Relaxed structures from a DFT study of atomic Cl adsorbed on Co/Si-terminated CoSi(100) precovered with 16.6 Si per nm²

They can include metastable forms and reference structures, such as a clean host or a free molecule. Learned potentials proposed many of the starting structures, and made any amorphous part.

A slab (Co64Si90), relaxed in rev-vdW-DF2 with the first 64 atoms held:
154
Lattice="12.4992 0 0 0 12.4992 0 0 0 22.5" pbc="T T F"
Co 0 2.219 6
Co 6.25 2.219 6
Co 3.125 5.344 6
Co 9.374 5.344 6
Co 0 8.469 6
Co 6.25 8.469 6
Co 3.125 11.594 6
Co 9.374 11.594 6
Si 0.983 0 6.055
Si 7.232 0 6.055
Si 4.107 3.125 6.055
Si 10.357 3.125 6.055
Si 0.983 6.25 6.055
Si 7.232 6.25 6.055
Si 4.107 9.374 6.055
Si 10.357 9.374 6.055
Si 4.687 0.58 6.874
Si 10.937 0.58 6.874
Co 2.468 1.562 6.929
Co 8.718 1.562 6.929
Si 1.562 3.704 6.874
Si 7.812 3.704 6.874
Co 5.593 4.687 6.929
Co 11.842 4.687 6.929
Si 4.687 6.829 6.874
Si 10.937 6.829 6.874
Co 2.468 7.812 6.929
Co 8.718 7.812 6.929
Si 1.562 9.954 6.874
Si 7.812 9.954 6.874
Co 5.593 10.937 6.929
Co 11.842 10.937 6.929
Co 4.687 2.468 8.21
Co 10.937 2.468 8.21
Co 1.562 5.593 8.21
Co 7.812 5.593 8.21
Co 4.687 8.718 8.21
Co 10.937 8.718 8.21
Co 1.562 11.842 8.21
Co 7.812 11.842 8.21
Si 0.58 1.562 8.264
Si 6.829 1.562 8.264
Si 3.704 4.687 8.264
Si 9.954 4.687 8.264
Si 0.58 7.812 8.264
Si 6.829 7.812 8.264
Si 3.704 10.937 8.264
Si 9.954 10.937 8.264
Co 5.344 0 9.139
Co 11.594 0 9.139
Si 3.125 0.983 9.084
Si 9.374 0.983 9.084
Co 2.219 3.125 9.139
Co 8.469 3.125 9.139
Si 0 4.107 9.084
Si 6.25 4.107 9.084
Co 5.344 6.25 9.139
Co 11.594 6.25 9.139
Si 3.125 7.232 9.084
Si 9.374 7.232 9.084
Co 2.219 9.374 9.139
Co 8.469 9.374 9.139
Si 0 10.357 9.084
Si 6.25 10.357 9.084
Co 0 2.204 10.432
Co 3.129 5.339 10.423
Co 9.38 5.323 10.429
Co 0.022 8.475 10.412
Co 6.25 8.475 10.429
Si 10.364 9.397 10.444
Co 3.131 11.593 10.442
Co 9.372 11.601 10.436
Si 0.987 0.005 10.488
Si 7.234 -0.001 10.493
Co 6.251 2.194 10.455
Si 4.116 3.111 10.495
Si 10.361 3.115 10.487
Si 0.994 6.274 10.461
Si 7.235 6.255 10.466
Si 4.108 9.389 10.485
Si 4.701 0.586 11.308
Si 10.949 0.586 11.299
Si 1.584 3.705 11.266
Si 7.818 3.693 11.291
Co 5.597 4.684 11.329
Co 11.858 4.69 11.318
Si 4.7 6.84 11.274
Si 10.944 6.809 11.267
Co 8.698 7.818 11.336
Si 1.566 9.97 11.301
Si 7.825 9.951 11.289
Co 2.502 1.564 11.355
Co 8.736 1.574 11.402
Co 2.482 7.837 11.362
Co 5.591 10.948 11.388
Co 11.845 10.949 11.352
Co 10.977 8.68 12.535
Co 7.85 5.544 12.633
Co 1.569 5.61 12.615
Si 6.846 1.525 12.731
Si 0.592 1.561 12.707
Co 4.724 2.441 12.749
Co 10.96 2.455 12.717
Si 9.988 4.629 12.731
Si 3.692 4.717 12.702
Si 0.603 7.844 12.709
Co 4.691 8.697 12.66
Si 3.694 10.943 12.746
Si 9.963 10.922 12.724
Co 7.843 11.794 12.683
Co 1.562 11.851 12.667
Si 6.831 7.776 12.767
Si 0.068 4.026 13.369
Si 6.249 4.066 13.448
Si 9.383 7.101 13.401
Si 3.141 0.882 13.524
Si 9.423 0.883 13.506
Co 5.346 6.189 13.527
Si 3.164 7.101 13.487
Si 6.294 10.183 13.467
Si 12.47 10.234 13.526
Co 2.212 3.109 13.555
Co 11.585 6.247 13.594
Co 8.519 9.268 13.643
Co 8.382 3.116 13.706
Co 2.131 9.397 13.657
Co 11.565 12.424 13.651
Co 5.365 12.412 13.752
Si 10.648 8.789 14.744
Si 0.996 0.076 14.879
Si 1.105 6.037 14.897
Si 4.163 9.082 14.887
Si 3.966 3.458 14.984
Si 8.259 5.201 14.965
Si 7.584 12.067 14.978
Si 5.644 1.818 15.124
Si 11.229 3.104 15.143
Si 10.517 5.33 15.478
Si 6.563 6.703 15.453
Si 1.024 3.746 15.61
Si 2.456 10.835 15.564
Si 10.895 0.838 15.727
Si 8.636 1.523 15.699
Si 7.363 8.939 15.677
Si 2.322 1.807 15.824
Si 4.552 5.628 15.774
Si 9.173 10.404 15.796
Si 2.901 7.329 15.949
Si 5.738 10.709 15.877
Si 11.642 11.003 15.851
Si 4.171 0.055 15.961
Si 1.121 8.994 16.045
Si 7.25 3.306 16.121
Si 11.799 7.222 16.084

A slab (Co64Si90), relaxed in rev-vdW-DF2 with the first 64 atoms held:
154
Lattice="12.4992 0 0 0 12.4992 0 0 0 22.5" pbc="T T F"
Co 0 2.219 6
Co 6.25 2.219 6
Co 3.125 5.344 6
Co 9.374 5.344 6
Co 0 8.469 6
Co 6.25 8.469 6
Co 3.125 11.594 6
Co 9.374 11.594 6
Si 0.983 0 6.055
Si 7.232 0 6.055
Si 4.107 3.125 6.055
Si 10.357 3.125 6.055
Si 0.983 6.25 6.055
Si 7.232 6.25 6.055
Si 4.107 9.374 6.055
Si 10.357 9.374 6.055
Si 4.687 0.58 6.874
Si 10.937 0.58 6.874
Co 2.468 1.562 6.929
Co 8.718 1.562 6.929
Si 1.562 3.704 6.874
Si 7.812 3.704 6.874
Co 5.593 4.687 6.929
Co 11.842 4.687 6.929
Si 4.687 6.829 6.874
Si 10.937 6.829 6.874
Co 2.468 7.812 6.929
Co 8.718 7.812 6.929
Si 1.562 9.954 6.874
Si 7.812 9.954 6.874
Co 5.593 10.937 6.929
Co 11.842 10.937 6.929
Co 4.687 2.468 8.21
Co 10.937 2.468 8.21
Co 1.562 5.593 8.21
Co 7.812 5.593 8.21
Co 4.687 8.718 8.21
Co 10.937 8.718 8.21
Co 1.562 11.842 8.21
Co 7.812 11.842 8.21
Si 0.58 1.562 8.264
Si 6.829 1.562 8.264
Si 3.704 4.687 8.264
Si 9.954 4.687 8.264
Si 0.58 7.812 8.264
Si 6.829 7.812 8.264
Si 3.704 10.937 8.264
Si 9.954 10.937 8.264
Co 5.344 0 9.139
Co 11.594 0 9.139
Si 3.125 0.983 9.084
Si 9.374 0.983 9.084
Co 2.219 3.125 9.139
Co 8.469 3.125 9.139
Si 0 4.107 9.084
Si 6.25 4.107 9.084
Co 5.344 6.25 9.139
Co 11.594 6.25 9.139
Si 3.125 7.232 9.084
Si 9.374 7.232 9.084
Co 2.219 9.374 9.139
Co 8.469 9.374 9.139
Si 0 10.357 9.084
Si 6.25 10.357 9.084
Co 0 2.204 10.433
Co 3.129 5.339 10.422
Co 9.38 5.323 10.43
Co 0.021 8.475 10.412
Co 6.251 8.475 10.429
Si 10.364 9.397 10.444
Co 3.132 11.593 10.442
Co 9.372 11.601 10.436
Si 0.988 0.005 10.488
Co 6.252 2.194 10.455
Si 4.116 3.111 10.495
Si 10.361 3.115 10.487
Si 0.994 6.274 10.461
Si 7.235 6.255 10.466
Si 4.108 9.389 10.486
Si 7.234 12.498 10.493
Si 4.701 0.586 11.307
Si 10.949 0.586 11.299
Si 1.584 3.705 11.267
Si 7.818 3.693 11.291
Co 5.597 4.684 11.328
Co 11.857 4.69 11.318
Si 4.7 6.84 11.274
Si 10.944 6.809 11.268
Co 8.699 7.818 11.336
Si 1.566 9.97 11.301
Si 7.825 9.951 11.289
Co 2.502 1.563 11.355
Co 8.737 1.574 11.402
Co 2.482 7.837 11.362
Co 5.591 10.948 11.388
Co 11.846 10.949 11.352
Co 10.976 8.68 12.536
Co 7.849 5.544 12.634
Co 1.569 5.61 12.615
Si 6.846 1.524 12.73
Si 0.593 1.561 12.707
Co 4.724 2.44 12.748
Co 10.961 2.455 12.718
Si 9.988 4.628 12.732
Si 3.692 4.718 12.701
Si 0.602 7.843 12.708
Co 4.691 8.697 12.661
Si 3.694 10.943 12.746
Si 9.963 10.922 12.724
Co 7.843 11.794 12.683
Co 1.563 11.851 12.667
Si 6.831 7.775 12.768
Si 0.068 4.025 13.37
Si 6.249 4.066 13.446
Si 9.383 7.101 13.403
Si 3.142 0.882 13.525
Si 9.425 0.883 13.505
Co 5.346 6.188 13.526
Si 3.164 7.101 13.488
Si 6.294 10.184 13.467
Si 12.47 10.233 13.526
Co 2.212 3.11 13.554
Co 11.584 6.246 13.593
Co 8.518 9.268 13.644
Co 11.567 12.422 13.649
Co 8.381 3.114 13.707
Co 2.132 9.396 13.657
Co 5.366 12.412 13.751
Si 10.645 8.792 14.746
Si 0.996 0.075 14.879
Si 1.101 6.04 14.898
Si 4.166 9.083 14.888
Si 3.967 3.462 14.982
Si 8.26 5.199 14.965
Si 7.592 12.059 14.979
Si 5.644 1.82 15.12
Si 11.234 3.102 15.148
Si 10.518 5.33 15.478
Si 6.561 6.697 15.454
Si 1.028 3.747 15.61
Si 2.459 10.835 15.565
Si 10.899 0.834 15.725
Si 8.639 1.519 15.7
Si 7.36 8.932 15.675
Si 2.324 1.806 15.822
Si 4.544 5.635 15.773
Si 9.171 10.396 15.811
Si 11.644 11.001 15.848
Si 5.74 10.71 15.88
Si 4.17 0.058 15.955
Si 2.893 7.335 15.951
Si 1.112 9.001 16.044
Si 7.253 3.301 16.121
Si 11.794 7.223 16.086

A slab (Co64Si90), relaxed in rev-vdW-DF2 with the first 64 atoms held:
154
Lattice="12.4992 0 0 0 12.4992 0 0 0 22.5" pbc="T T F"
Co 0 2.219 6
Co 6.25 2.219 6
Co 3.125 5.344 6
Co 9.374 5.344 6
Co 0 8.469 6
Co 6.25 8.469 6
Co 3.125 11.594 6
Co 9.374 11.594 6
Si 0.983 0 6.055
Si 7.232 0 6.055
Si 4.107 3.125 6.055
Si 10.357 3.125 6.055
Si 0.983 6.25 6.055
Si 7.232 6.25 6.055
Si 4.107 9.374 6.055
Si 10.357 9.374 6.055
Si 4.687 0.58 6.874
Si 10.937 0.58 6.874
Co 2.468 1.562 6.929
Co 8.718 1.562 6.929
Si 1.562 3.704 6.874
Si 7.812 3.704 6.874
Co 5.593 4.687 6.929
Co 11.842 4.687 6.929
Si 4.687 6.829 6.874
Si 10.937 6.829 6.874
Co 2.468 7.812 6.929
Co 8.718 7.812 6.929
Si 1.562 9.954 6.874
Si 7.812 9.954 6.874
Co 5.593 10.937 6.929
Co 11.842 10.937 6.929
Co 4.687 2.468 8.21
Co 10.937 2.468 8.21
Co 1.562 5.593 8.21
Co 7.812 5.593 8.21
Co 4.687 8.718 8.21
Co 10.937 8.718 8.21
Co 1.562 11.842 8.21
Co 7.812 11.842 8.21
Si 0.58 1.562 8.264
Si 6.829 1.562 8.264
Si 3.704 4.687 8.264
Si 9.954 4.687 8.264
Si 0.58 7.812 8.264
Si 6.829 7.812 8.264
Si 3.704 10.937 8.264
Si 9.954 10.937 8.264
Co 5.344 0 9.139
Co 11.594 0 9.139
Si 3.125 0.983 9.084
Si 9.374 0.983 9.084
Co 2.219 3.125 9.139
Co 8.469 3.125 9.139
Si 0 4.107 9.084
Si 6.25 4.107 9.084
Co 5.344 6.25 9.139
Co 11.594 6.25 9.139
Si 3.125 7.232 9.084
Si 9.374 7.232 9.084
Co 2.219 9.374 9.139
Co 8.469 9.374 9.139
Si 0 10.357 9.084
Si 6.25 10.357 9.084
Co 0.005 2.203 10.439
Co 3.133 5.326 10.425
Co 9.378 5.335 10.427
Co 0.005 8.478 10.416
Co 6.26 8.464 10.424
Co 3.137 11.597 10.435
Co 9.373 11.598 10.439
Si 0.989 0.016 10.48
Co 6.242 2.196 10.454
Si 4.107 3.105 10.51
Si 10.362 3.123 10.469
Si 0.997 6.271 10.455
Si 7.238 6.252 10.473
Si 4.116 9.378 10.472
Si 10.36 9.399 10.463
Si 7.232 12.498 10.489
Si 4.692 0.586 11.314
Si 10.95 0.591 11.296
Si 1.572 3.695 11.286
Si 7.817 3.692 11.29
Co 11.863 4.702 11.303
Si 4.706 6.822 11.272
Si 10.943 6.829 11.277
Co 2.481 7.825 11.345
Co 8.713 7.822 11.344
Si 1.571 9.962 11.277
Si 7.822 9.95 11.291
Co 2.49 1.56 11.386
Co 8.722 1.567 11.377
Co 5.601 4.665 11.352
Co 5.606 10.947 11.365
Co 11.848 10.961 11.361
Co 7.856 5.543 12.647
Co 1.582 5.614 12.602
Co 4.703 8.687 12.634
Co 10.956 8.707 12.6
Si 6.843 1.525 12.737
Co 10.938 2.478 12.655
Si 3.694 4.692 12.727
Si 9.995 4.664 12.695
Si 0.594 7.869 12.699
Si 3.73 10.934 12.696
Si 9.95 10.935 12.738
Co 1.586 11.811 12.65
Co 7.82 11.802 12.682
Si 0.576 1.508 12.781
Co 4.714 2.399 12.794
Si 6.838 7.771 12.764
Si 0.021 4.051 13.395
Si 9.396 7.138 13.447
Si 9.418 0.868 13.488
Si 6.261 4.036 13.481
Co 5.359 6.175 13.531
Si 3.198 7.099 13.466
Si 6.287 10.179 13.476
Si 12.46 10.28 13.501
Si 3.082 0.879 13.569
Co 2.17 3.099 13.587
Co 8.436 3.092 13.632
Co 11.596 6.258 13.552
Co 8.494 9.28 13.634
Co 2.152 9.4 13.613
Co 11.549 12.448 13.615
Co 5.358 12.379 13.825
Si 1.17 6.133 14.819
Si 4.079 9.108 14.841
Si 10.648 8.915 14.862
Si 2.012 11.315 14.913
Si 10.857 2.924 14.998
Si 3.886 3.455 15.026
Si 8.293 5.247 14.976
Si 7.543 12.203 14.975
Si 5.476 1.757 15.185
Si 12.467 1.196 15.403
Si 10.587 5.237 15.383
Si 6.597 6.768 15.409
Si 0.95 3.873 15.635
Si 7.256 9.045 15.662
Si 8.913 1.609 15.79
Si 7.252 3.234 15.84
Si 4.721 5.499 15.834
Si 1.228 8.631 15.775
Si 9.092 10.429 15.8
Si 5.527 10.717 15.842
Si 2.212 1.865 15.872
Si 12.419 10.678 15.933
Si 3.876 0.002 15.959
Si 3.135 7.233 15.972
Si 11.726 7.161 16.054
Si 10.701 12.313 16.056

A slab (ClCo64Si90), relaxed in rev-vdW-DF2 with the first 64 atoms held:
155
Lattice="12.4992 0 0 0 12.4992 0 0 0 27.5" pbc="T T F"
Co 0 2.219 6
Co 6.25 2.219 6
Co 3.125 5.344 6
Co 9.374 5.344 6
Co 0 8.469 6
Co 6.25 8.469 6
Co 3.125 11.594 6
Co 9.374 11.594 6
Si 0.983 0 6.055
Si 7.232 0 6.055
Si 4.107 3.125 6.055
Si 10.357 3.125 6.055
Si 0.983 6.25 6.055
Si 7.232 6.25 6.055
Si 4.107 9.374 6.055
Si 10.357 9.374 6.055
Si 4.687 0.58 6.874
Si 10.937 0.58 6.874
Co 2.468 1.562 6.929
Co 8.718 1.562 6.929
Si 1.562 3.704 6.874
Si 7.812 3.704 6.874
Co 5.593 4.687 6.929
Co 11.842 4.687 6.929
Si 4.687 6.829 6.874
Si 10.937 6.829 6.874
Co 2.468 7.812 6.929
Co 8.718 7.812 6.929
Si 1.562 9.954 6.874
Si 7.812 9.954 6.874
Co 5.593 10.937 6.929
Co 11.842 10.937 6.929
Co 4.687 2.468 8.21
Co 10.937 2.468 8.21
Co 1.562 5.593 8.21
Co 7.812 5.593 8.21
Co 4.687 8.718 8.21
Co 10.937 8.718 8.21
Co 1.562 11.842 8.21
Co 7.812 11.842 8.21
Si 0.58 1.562 8.264
Si 6.829 1.562 8.264
Si 3.704 4.687 8.264
Si 9.954 4.687 8.264
Si 0.58 7.812 8.264
Si 6.829 7.812 8.264
Si 3.704 10.937 8.264
Si 9.954 10.937 8.264
Co 5.344 0 9.138
Co 11.594 0 9.138
Si 3.125 0.983 9.084
Si 9.374 0.983 9.084
Co 2.219 3.125 9.138
Co 8.469 3.125 9.138
Si 0 4.107 9.084
Si 6.25 4.107 9.084
Co 5.344 6.25 9.138
Co 11.594 6.25 9.138
Si 3.125 7.232 9.084
Si 9.374 7.232 9.084
Co 2.219 9.374 9.138
Co 8.469 9.374 9.138
Si 0 10.357 9.084
Si 6.25 10.357 9.084
Co 6.249 2.215 10.441
Co 3.149 5.339 10.42
Co 9.371 5.326 10.419
Si 1.005 6.269 10.449
Co 0.022 8.465 10.409
Co 6.247 8.476 10.431
Si 10.36 9.379 10.443
Co 3.131 11.597 10.443
Co 9.357 11.59 10.423
Si 0.989 0.002 10.5
Si 7.224 0.012 10.488
Co 0.014 2.201 10.451
Si 4.111 3.131 10.497
Si 10.367 3.11 10.477
Si 7.228 6.259 10.483
Si 4.112 9.384 10.494
Si 4.697 0.599 11.306
Si 10.944 0.576 11.271
Si 1.584 3.687 11.29
Si 7.819 3.705 11.299
Co 11.864 4.679 11.313
Si 10.947 6.791 11.258
Si 4.686 6.854 11.299
Co 8.692 7.814 11.35
Si 1.573 9.951 11.292
Si 7.811 9.957 11.296
Co 11.859 10.923 11.322
Co 2.477 1.569 11.406
Co 8.727 1.577 11.36
Co 5.61 4.692 11.351
Co 2.489 7.827 11.367
Co 5.598 10.962 11.371
Co 10.98 8.641 12.525
Co 1.612 5.567 12.557
Si 6.863 1.589 12.735
Co 4.708 2.43 12.716
Co 10.963 2.445 12.675
Si 9.996 4.652 12.684
Co 7.864 5.547 12.664
Si 0.607 7.804 12.716
Co 4.69 8.76 12.695
Si 9.924 10.918 12.669
Si 3.736 10.983 12.718
Co 1.587 11.771 12.715
Co 7.784 11.834 12.667
Si 0.603 1.499 12.824
Si 3.726 4.675 12.771
Si 6.84 7.83 12.793
Si 0.02 4.005 13.417
Si 9.414 7.111 13.425
Si 9.399 0.867 13.473
Si 6.237 4.095 13.5
Co 5.339 6.254 13.495
Si 12.44 10.235 13.485
Si 6.288 10.264 13.524
Co 11.517 12.398 13.466
Si 3.099 0.923 13.552
Co 11.644 6.17 13.569
Si 3.147 7.134 13.557
Co 8.553 9.316 13.614
Co 8.511 3.12 13.673
Co 2.161 3.199 13.73
Co 2.143 9.325 13.683
Co 5.351 0.078 13.828
Si 1.322 5.707 14.803
Si 10.623 8.825 14.757
Si 4.145 9.39 14.908
Si 5.145 2.229 15.047
Si 10.64 2.927 15.035
Si 8.293 5.35 15.026
Si 2.036 11.262 15.027
Si 7.557 12.341 14.976
Si 12.036 1.036 15.322
Si 6.604 6.91 15.387
Si 10.622 5.282 15.498
Si 1.767 1.74 15.586
Si 4.458 6.042 15.635
Si 9.093 10.589 15.633
Si 11.469 11.213 15.59
Si 7.117 3.379 15.738
Si 3.583 3.884 15.687
Si 7.24 9.197 15.68
Si 8.713 1.739 15.845
Si 12.013 7.164 15.763
Si 3.738 0.242 15.944
Si 1.377 8.764 15.883
Si 5.575 11.054 15.875
Si 1.449 3.888 16.5
Si 3.448 7.905 16.613
Si 0.815 10.839 17.067
Cl 4.135 8.362 18.533

A slab (ClCo64Si90), relaxed in rev-vdW-DF2 with the first 64 atoms held:
155
Lattice="12.4992 0 0 0 12.4992 0 0 0 27.5" pbc="T T F"
Co 0 2.219 6
Co 6.25 2.219 6
Co 3.125 5.344 6
Co 9.374 5.344 6
Co 0 8.469 6
Co 6.25 8.469 6
Co 3.125 11.594 6
Co 9.374 11.594 6
Si 0.983 0 6.055
Si 7.232 0 6.055
Si 4.107 3.125 6.055
Si 10.357 3.125 6.055
Si 0.983 6.25 6.055
Si 7.232 6.25 6.055
Si 4.107 9.374 6.055
Si 10.357 9.374 6.055
Si 4.687 0.58 6.874
Si 10.937 0.58 6.874
Co 2.468 1.562 6.929
Co 8.718 1.562 6.929
Si 1.562 3.704 6.874
Si 7.812 3.704 6.874
Co 5.593 4.687 6.929
Co 11.842 4.687 6.929
Si 4.687 6.829 6.874
Si 10.937 6.829 6.874
Co 2.468 7.812 6.929
Co 8.718 7.812 6.929
Si 1.562 9.954 6.874
Si 7.812 9.954 6.874
Co 5.593 10.937 6.929
Co 11.842 10.937 6.929
Co 4.687 2.468 8.21
Co 10.937 2.468 8.21
Co 1.562 5.593 8.21
Co 7.812 5.593 8.21
Co 4.687 8.718 8.21
Co 10.937 8.718 8.21
Co 1.562 11.842 8.21
Co 7.812 11.842 8.21
Si 0.58 1.562 8.264
Si 6.829 1.562 8.264
Si 3.704 4.687 8.264
Si 9.954 4.687 8.264
Si 0.58 7.812 8.264
Si 6.829 7.812 8.264
Si 3.704 10.937 8.264
Si 9.954 10.937 8.264
Co 5.344 0 9.138
Co 11.594 0 9.138
Si 3.125 0.983 9.084
Si 9.374 0.983 9.084
Co 2.219 3.125 9.138
Co 8.469 3.125 9.138
Si 0 4.107 9.084
Si 6.25 4.107 9.084
Co 5.344 6.25 9.138
Co 11.594 6.25 9.138
Si 3.125 7.232 9.084
Si 9.374 7.232 9.084
Co 2.219 9.374 9.138
Co 8.469 9.374 9.138
Si 0 10.357 9.084
Si 6.25 10.357 9.084
Co 0.004 2.203 10.437
Co 6.255 2.21 10.44
Co 3.132 5.326 10.427
Co 9.369 5.336 10.432
Co 6.259 8.461 10.431
Co 12.496 8.475 10.42
Co 3.133 11.594 10.439
Co 9.383 11.592 10.438
Si 0.987 0.004 10.49
Si 7.242 0 10.484
Si 4.112 3.115 10.496
Si 10.361 3.122 10.473
Si 7.233 6.249 10.484
Si 0.987 6.263 10.452
Si 4.122 9.383 10.472
Si 10.358 9.398 10.468
Si 4.703 0.581 11.285
Si 10.959 0.582 11.295
Si 1.561 3.698 11.284
Si 7.823 3.689 11.306
Co 11.851 4.699 11.311
Si 4.707 6.841 11.272
Si 10.932 6.828 11.284
Co 2.482 7.823 11.306
Si 7.823 9.946 11.293
Si 1.579 9.958 11.279
Co 2.478 1.559 11.384
Co 8.738 1.555 11.362
Co 5.598 4.681 11.373
Co 8.701 7.819 11.355
Co 11.869 10.94 11.375
Co 5.617 10.956 11.355
Co 1.555 5.618 12.599
Co 4.712 8.736 12.649
Co 10.945 8.708 12.612
Si 6.867 1.53 12.735
Co 4.718 2.355 12.706
Co 10.963 2.484 12.654
Si 3.682 4.655 12.717
Si 9.976 4.677 12.702
Co 7.821 5.54 12.69
Si 0.578 7.872 12.678
Si 9.967 10.929 12.743
Si 3.745 10.965 12.685
Co 1.586 11.783 12.694
Co 7.832 11.8 12.673
Si 0.585 1.505 12.778
Si 6.821 7.774 12.801
Si 0.015 4.063 13.428
Si 3.176 7.103 13.368
Si 9.436 0.866 13.485
Si 6.228 4.026 13.496
Si 9.349 7.138 13.459
Si 6.3 10.231 13.487
Si 3.096 0.883 13.552
Co 2.195 3.092 13.571
Co 8.486 3.06 13.598
Co 5.286 6.193 13.555
Co 11.522 6.285 13.605
Co 2.245 9.321 13.559
Co 8.499 9.287 13.639
Si 12.496 10.239 13.568
Co 11.564 12.433 13.57
Co 5.372 12.474 13.882
Si 1.062 6.254 14.781
Si 10.617 8.907 14.867
Si 4.123 9.393 14.862
Si 2.034 11.221 14.946
Si 10.724 2.935 14.981
Si 7.569 12.245 14.956
Si 5.286 2.103 15.058
Si 8.111 5.297 15.053
Si 3.658 3.83 15.2
Si 12.352 1.26 15.364
Si 10.43 5.223 15.444
Si 6.434 6.854 15.507
Si 1.064 4.001 15.628
Si 7.197 9.1 15.641
Si 7.292 3.162 15.712
Si 2.124 1.871 15.772
Si 4.269 6.093 15.767
Si 2.592 7.83 15.789
Si 9.055 10.451 15.787
Si 3.838 0.115 15.926
Si 8.944 1.529 15.881
Si 5.594 10.912 15.92
Si 0.049 10.449 16.039
Si 10.858 12.106 15.987
Si 11.567 7.11 16.069
Si 0.732 8.44 17.135
Cl 0.915 8.48 19.213

A slab (Co64Si90), relaxed in rev-vdW-DF2 with the first 64 atoms held:
154
Lattice="12.4992 0 0 0 12.4992 0 0 0 27.5" pbc="T T F"
Co 0 2.219 6
Co 6.25 2.219 6
Co 3.125 5.344 6
Co 9.374 5.344 6
Co 0 8.469 6
Co 6.25 8.469 6
Co 3.125 11.594 6
Co 9.374 11.594 6
Si 0.983 0 6.055
Si 7.232 0 6.055
Si 4.107 3.125 6.055
Si 10.357 3.125 6.055
Si 0.983 6.25 6.055
Si 7.232 6.25 6.055
Si 4.107 9.374 6.055
Si 10.357 9.374 6.055
Si 4.687 0.58 6.874
Si 10.937 0.58 6.874
Co 2.468 1.562 6.929
Co 8.718 1.562 6.929
Si 1.562 3.704 6.874
Si 7.812 3.704 6.874
Co 5.593 4.687 6.929
Co 11.842 4.687 6.929
Si 4.687 6.829 6.874
Si 10.937 6.829 6.874
Co 2.468 7.812 6.929
Co 8.718 7.812 6.929
Si 1.562 9.954 6.874
Si 7.812 9.954 6.874
Co 5.593 10.937 6.929
Co 11.842 10.937 6.929
Co 4.687 2.468 8.21
Co 10.937 2.468 8.21
Co 1.562 5.593 8.21
Co 7.812 5.593 8.21
Co 4.687 8.718 8.21
Co 10.937 8.718 8.21
Co 1.562 11.842 8.21
Co 7.812 11.842 8.21
Si 0.58 1.562 8.264
Si 6.829 1.562 8.264
Si 3.704 4.687 8.264
Si 9.954 4.687 8.264
Si 0.58 7.812 8.264
Si 6.829 7.812 8.264
Si 3.704 10.937 8.264
Si 9.954 10.937 8.264
Co 5.344 0 9.138
Co 11.594 0 9.138
Si 3.125 0.983 9.084
Si 9.374 0.983 9.084
Co 2.219 3.125 9.138
Co 8.469 3.125 9.138
Si 0 4.107 9.084
Si 6.25 4.107 9.084
Co 5.344 6.25 9.138
Co 11.594 6.25 9.138
Si 3.125 7.232 9.084
Si 9.374 7.232 9.084
Co 2.219 9.374 9.138
Co 8.469 9.374 9.138
Si 0 10.357 9.084
Si 6.25 10.357 9.084
Co 6.251 2.215 10.441
Co 3.149 5.337 10.42
Co 9.371 5.326 10.42
Si 1.002 6.269 10.444
Co 0.022 8.467 10.407
Co 6.247 8.475 10.433
Si 10.36 9.38 10.444
Co 3.135 11.602 10.442
Co 9.359 11.589 10.424
Si 0.99 0.005 10.5
Si 7.226 0.011 10.489
Co 0.014 2.202 10.451
Si 4.111 3.128 10.498
Si 10.366 3.109 10.479
Si 7.228 6.256 10.486
Si 4.112 9.385 10.493
Si 4.7 0.595 11.312
Si 10.945 0.576 11.272
Si 1.583 3.687 11.29
Si 7.818 3.705 11.304
Co 5.613 4.688 11.348
Co 11.86 4.68 11.314
Si 10.947 6.794 11.258
Si 4.687 6.853 11.295
Co 2.487 7.827 11.349
Si 1.576 9.956 11.288
Si 7.813 9.954 11.298
Co 11.862 10.924 11.322
Co 2.477 1.572 11.408
Co 8.727 1.577 11.361
Co 8.693 7.812 11.354
Co 5.598 10.957 11.37
Co 1.603 5.569 12.548
Co 10.985 8.646 12.525
Si 6.867 1.591 12.741
Co 4.713 2.429 12.716
Co 10.967 2.445 12.677
Si 9.994 4.654 12.688
Co 7.866 5.55 12.675
Si 0.612 7.812 12.719
Co 4.685 8.755 12.698
Si 9.93 10.916 12.674
Si 3.74 10.974 12.727
Co 1.592 11.779 12.709
Co 7.788 11.829 12.665
Si 0.606 1.504 12.827
Si 3.727 4.673 12.771
Si 6.838 7.831 12.797
Si 0.019 4.009 13.42
Si 9.42 7.113 13.432
Si 3.11 0.923 13.545
Si 9.401 0.863 13.476
Si 6.237 4.095 13.502
Co 5.335 6.25 13.478
Si 3.131 7.139 13.529
Si 12.457 10.237 13.485
Si 6.277 10.258 13.525
Co 11.522 12.398 13.466
Co 11.642 6.173 13.56
Co 8.562 9.309 13.613
Co 8.516 3.121 13.677
Co 2.163 3.21 13.735
Co 2.167 9.334 13.654
Co 5.36 0.063 13.799
Si 1.348 5.697 14.8
Si 10.658 8.825 14.761
Si 10.64 2.944 15.037
Si 8.295 5.344 15.049
Si 4.109 9.281 14.977
Si 2.029 11.256 15.02
Si 7.551 12.334 14.975
Si 5.103 2.276 15.059
Si 12.037 1.041 15.319
Si 6.573 6.889 15.367
Si 10.643 5.307 15.509
Si 1.776 1.735 15.578
Si 4.313 6.266 15.625
Si 9.089 10.575 15.627
Si 11.476 11.211 15.591
Si 7.12 3.362 15.729
Si 3.607 4.015 15.686
Si 7.237 9.175 15.672
Si 8.721 1.728 15.841
Si 12.088 7.174 15.752
Si 5.553 11.023 15.846
Si 3.762 0.24 15.918
Si 1.582 8.723 15.893
Si 1.469 3.88 16.477
Si 3.653 8.093 17.024
Si 0.832 10.794 17.049
